Relaxed structures: Im-3m Ta(110) on R-3c Cr2O3(01-12)

10 cells of Ta(110) on 3 of Cr2O3(01-12), with [3-31] along [20-2-1]; the film is strained by +4.0% and −0.3% in the plane and −1.8% along its normal. The learned potential PET-MAD placed the film on the substrate, for up to three pairs of terminations. DFT then relaxed up to 6 Å on each side of the interface, with the rest of the substrate held and the rest of the film rigid, and the same atoms of each slab alone.

The interface (Cr60O90Ta50), relaxed in r2SCAN+rVV10:
200
Lattice="4.943 5.364 0 -9.886 5.364 0 0 0 40.96" pbc="T T F"
O -4.198 3.84 6.505
O 0.745 3.84 6.505
O -8.155 6.523 6.505
O -3.212 6.523 6.505
O 1.731 6.523 6.505
O -4.198 9.204 6.505
Cr 0.157 0.255 6.924
Cr -2.625 2.937 6.925
Cr 2.318 2.937 6.925
Cr -4.786 5.619 6.924
Cr 0.157 5.619 6.924
Cr -2.625 8.301 6.925
O -0.959 1.758 7.481
O -6.452 4.441 7.481
O -1.509 4.441 7.481
O 3.434 4.441 7.481
O -5.902 7.122 7.481
O -0.959 7.122 7.481
Cr -4.975 3.255 8.294
Cr -0.032 3.255 8.294
Cr -7.38 5.938 8.295
Cr -2.437 5.938 8.295
Cr 2.506 5.938 8.295
Cr -4.975 8.619 8.294
O -3.241 2.498 8.737
O 1.702 2.498 8.737
O -9.113 5.18 8.737
O -4.17 5.18 8.737
O 0.773 5.18 8.737
O -3.241 7.862 8.737
O -5.705 3.41 10.075
O -0.762 3.41 10.075
O -6.651 6.092 10.075
O -1.708 6.092 10.075
O 3.235 6.092 10.075
O -5.705 8.774 10.075
Cr -2.473 2.636 10.47
Cr -4.941 5.317 10.469
Cr 0.002 5.317 10.469
Cr -7.416 8 10.47
Cr -2.473 8 10.47
Cr -4.941 10.681 10.469
O 0.951 1.416 11.228
O -3.422 4.098 11.228
O 1.52 4.098 11.228
O -3.992 6.78 11.228
O 0.951 6.78 11.228
O -3.423 9.462 11.228
Cr -4.943 2.978 11.931
Cr 0 2.978 11.931
Cr -7.415 5.66 11.931
Cr -2.472 5.66 11.931
Cr 2.471 5.66 11.931
Cr -4.943 8.342 11.931
O -1.711 2.116 12.343
O -5.703 4.798 12.343
O -0.76 4.798 12.343
O 4.183 4.798 12.343
O -6.654 7.48 12.343
O -1.711 7.48 12.343
O -4.183 2.993 13.737
O 0.76 2.993 13.737
O -8.175 5.675 13.737
O -3.232 5.675 13.737
O 1.711 5.675 13.737
O -4.183 8.357 13.737
Cr -2.471 2.131 14.149
Cr -4.943 4.813 14.149
Cr 0 4.813 14.149
Cr -7.415 7.495 14.149
Cr -2.471 7.495 14.149
Cr -4.943 10.177 14.149
O -0.951 1.011 14.852
O -6.463 3.693 14.852
O -1.52 3.693 14.852
O -5.894 6.375 14.852
O -0.951 6.375 14.852
O -6.464 9.057 14.852
Cr 0 2.573 15.556
Cr -7.415 5.255 15.556
Cr -2.472 5.256 15.556
Cr 2.471 5.256 15.556
Cr -4.943 7.938 15.556
Cr 0 7.938 15.556
O -4.183 4.394 15.967
O 0.76 4.394 15.967
O -8.175 7.076 15.967
O -3.232 7.076 15.967
O 1.711 7.076 15.967
O -4.183 9.758 15.967
O -0.76 2.588 17.362
O -6.654 5.27 17.362
O -1.711 5.27 17.362
O 3.232 5.27 17.362
O -5.703 7.952 17.362
O -0.76 7.952 17.362
Cr -2.471 1.727 17.773
Cr -4.943 4.409 17.773
Cr 0 4.409 17.773
Cr -7.415 7.091 17.773
Cr -2.472 7.091 17.773
Cr -4.943 9.773 17.773
O -3.418 3.293 18.456
O 1.523 3.291 18.477
O -8.935 5.972 18.458
O -3.993 5.978 18.466
O 0.959 5.973 18.481
O -3.427 8.65 18.464
Cr -0.007 2.177 19.165
Cr -7.429 4.847 19.159
Cr -2.465 4.851 19.158
Cr 2.464 4.86 19.202
Cr -4.933 7.535 19.178
Cr 0.028 7.543 19.178
O -1.706 1.292 19.637
O -5.701 3.991 19.579
O -0.779 3.982 19.55
O -6.655 6.651 19.598
O -1.686 6.665 19.583
O -5.705 9.346 19.611
O 0.793 2.163 20.928
O -8.258 4.865 20.933
O -4.078 2.233 20.961
O -3.22 4.892 20.951
O 1.735 4.898 21.025
O -4.137 7.559 20.963
Cr -4.907 4.018 21.36
Cr 0.066 3.979 21.395
Cr -7.444 6.614 21.357
Cr -2.444 6.664 21.359
Cr -4.974 9.335 21.402
Cr -2.41 1.322 21.462
O -6.415 8.129 22.016
O -1.489 8.218 22.002
O -5.957 5.497 22.071
O -0.883 5.589 22.144
O -1.428 2.884 22.174
O 3.946 5.499 22.223
Cr -7.447 4.334 22.741
Cr 0.083 1.744 22.768
Cr 2.34 4.076 22.811
Cr -2.392 4.471 22.803
Cr -4.971 7.011 22.791
Cr 0.016 7.223 22.765
O -4.218 3.788 23.248
O -3.175 6.338 23.257
O -8.205 6.041 23.412
O -4.215 8.794 23.481
O 1.865 7.029 23.86
O 0.926 4.708 24.032
Ta -2.646 8.079 24.996
Ta -1.623 2.761 25.109
Ta -3.743 5.417 25.072
Ta -0.682 5.382 25.129
Ta -9.55 5.508 25.078
Ta -6.665 5.56 25.078
Ta -5.693 8.271 25.143
Ta -4.581 2.753 25.154
Ta 1.262 2.901 25.162
Ta 2.376 5.54 25.239
Ta -5.663 4.13 27.344
Ta -4.652 6.81 27.333
Ta -1.706 6.796 27.344
Ta -3.63 9.461 27.315
Ta -0.664 1.43 27.379
Ta -2.691 4.098 27.365
Ta 0.288 4.126 27.42
Ta 3.291 4.094 27.435
Ta -7.609 6.781 27.358
Ta 1.285 6.785 27.439
Ta -4.655 2.758 29.637
Ta -1.689 2.758 29.637
Ta 1.276 2.758 29.637
Ta -9.598 5.44 29.637
Ta -6.632 5.44 29.637
Ta -3.667 5.44 29.637
Ta -0.701 5.44 29.637
Ta 2.265 5.44 29.637
Ta -5.644 8.122 29.637
Ta -2.678 8.122 29.637
Ta -0.696 1.42 31.964
Ta -5.639 4.102 31.964
Ta -2.673 4.102 31.964
Ta 0.293 4.102 31.964
Ta 3.259 4.102 31.964
Ta -7.616 6.784 31.964
Ta -4.65 6.784 31.964
Ta -1.684 6.784 31.964
Ta 1.281 6.784 31.964
Ta -3.662 9.466 31.964
Ta -4.644 2.763 34.125
Ta -1.678 2.763 34.125
Ta 1.288 2.763 34.125
Ta -9.587 5.445 34.125
Ta -6.621 5.445 34.125
Ta -3.655 5.445 34.125
Ta -0.69 5.445 34.125
Ta 2.276 5.445 34.125
Ta -5.633 8.127 34.125
Ta -2.667 8.127 34.125

The strained slab of Im-3m Ta(110) alone (Ta50), relaxed in r2SCAN+rVV10:
50
Lattice="4.943 5.364 0 -9.886 5.364 0 0 0 22.4" pbc="T T F"
Ta -4.663 2.709 6.737
Ta -1.697 2.709 6.737
Ta 1.268 2.708 6.737
Ta -9.606 5.39 6.737
Ta -6.64 5.39 6.737
Ta -3.674 5.39 6.737
Ta -0.708 5.391 6.737
Ta 2.258 5.39 6.737
Ta -5.652 8.073 6.737
Ta -2.686 8.073 6.737
Ta -0.709 1.367 8.918
Ta -5.652 4.049 8.918
Ta -2.686 4.049 8.918
Ta 0.28 4.049 8.918
Ta 3.246 4.049 8.919
Ta -7.629 6.731 8.918
Ta -4.663 6.731 8.918
Ta -1.697 6.731 8.918
Ta 1.269 6.731 8.918
Ta -3.674 9.413 8.918
Ta -4.662 2.709 11.2
Ta -1.696 2.708 11.2
Ta 1.269 2.709 11.2
Ta -9.605 5.391 11.2
Ta -6.639 5.391 11.2
Ta -3.674 5.391 11.2
Ta -0.708 5.391 11.2
Ta 2.258 5.391 11.2
Ta -5.651 8.073 11.2
Ta -2.685 8.073 11.2
Ta -0.703 1.371 13.527
Ta -5.646 4.053 13.527
Ta -2.68 4.053 13.527
Ta 0.286 4.053 13.527
Ta 3.252 4.053 13.527
Ta -7.623 6.735 13.527
Ta -4.657 6.735 13.527
Ta -1.691 6.735 13.527
Ta 1.274 6.735 13.527
Ta -3.668 9.417 13.527
Ta -4.651 2.714 15.688
Ta -1.685 2.714 15.688
Ta 1.281 2.714 15.688
Ta -9.594 5.396 15.688
Ta -6.628 5.396 15.688
Ta -3.662 5.396 15.688
Ta -0.697 5.396 15.688
Ta 2.269 5.396 15.688
Ta -5.639 8.078 15.688
Ta -2.674 8.078 15.688
